Relaxed surfaces of TbOCl (P4/nmm)

Miller indices refer to the conventional cell with roughly a = 3.9 Å, c = 6.7 Å. A slab's termination, or an adsorbate's site, needn't be the most stable one. Unless it was free, the lattice is the bulk crystal's, which may come from another functional.

A (001) slab (4 Cl, 4 O and 4 Tb atoms), relaxed in r2SCAN:
12
Lattice="3.9019 0 0 0 3.9019 0 0 0 27.0289" pbc="T T F"
Cl 2.926 2.926 7.601
Tb 0.975 0.975 9.053
O 2.926 0.975 10.174
O 0.975 2.926 10.174
Tb 2.926 2.926 11.299
Cl 0.975 0.975 12.65
Cl 2.926 2.926 14.379
Tb 0.975 0.975 15.73
O 2.926 0.975 16.854
O 0.975 2.926 16.854
Tb 2.926 2.926 17.976
Cl 0.975 0.975 19.427
